Relaxed structures from a DFT study of gaseous AlClBr; name: bromochloroaluminium

They can include metastable forms and fragments. An ion may have rearranged or come apart. Learned potentials proposed many of the starting structures.

The neutral form of AlClBr (1 Al, 1 Br and 1 Cl atoms, doublet), relaxed in ωB97X-D3(BJ):
3
pbc="F F F"
Al 0.268 0.641 0.287
Cl -1.691 0.088 0.795
Br 1.423 -0.729 -1.082

The cation of AlClBr (1 Al, 1 Br and 1 Cl atoms, charge +1, singlet), relaxed in ωB97X-D3(BJ):
3
pbc="F F F"
Al -0.011 0.045 -0.01
Cl -0.467 1.975 -0.232
Br 0.477 -2.02 0.241

The anion of AlClBr (1 Al, 1 Br and 1 Cl atoms, charge -1, singlet), relaxed in ωB97X-D3(BJ):
3
pbc="F F F"
Al 0.378 0.867 0.421
Cl -1.678 -0.038 0.687
Br 1.301 -0.829 -1.107
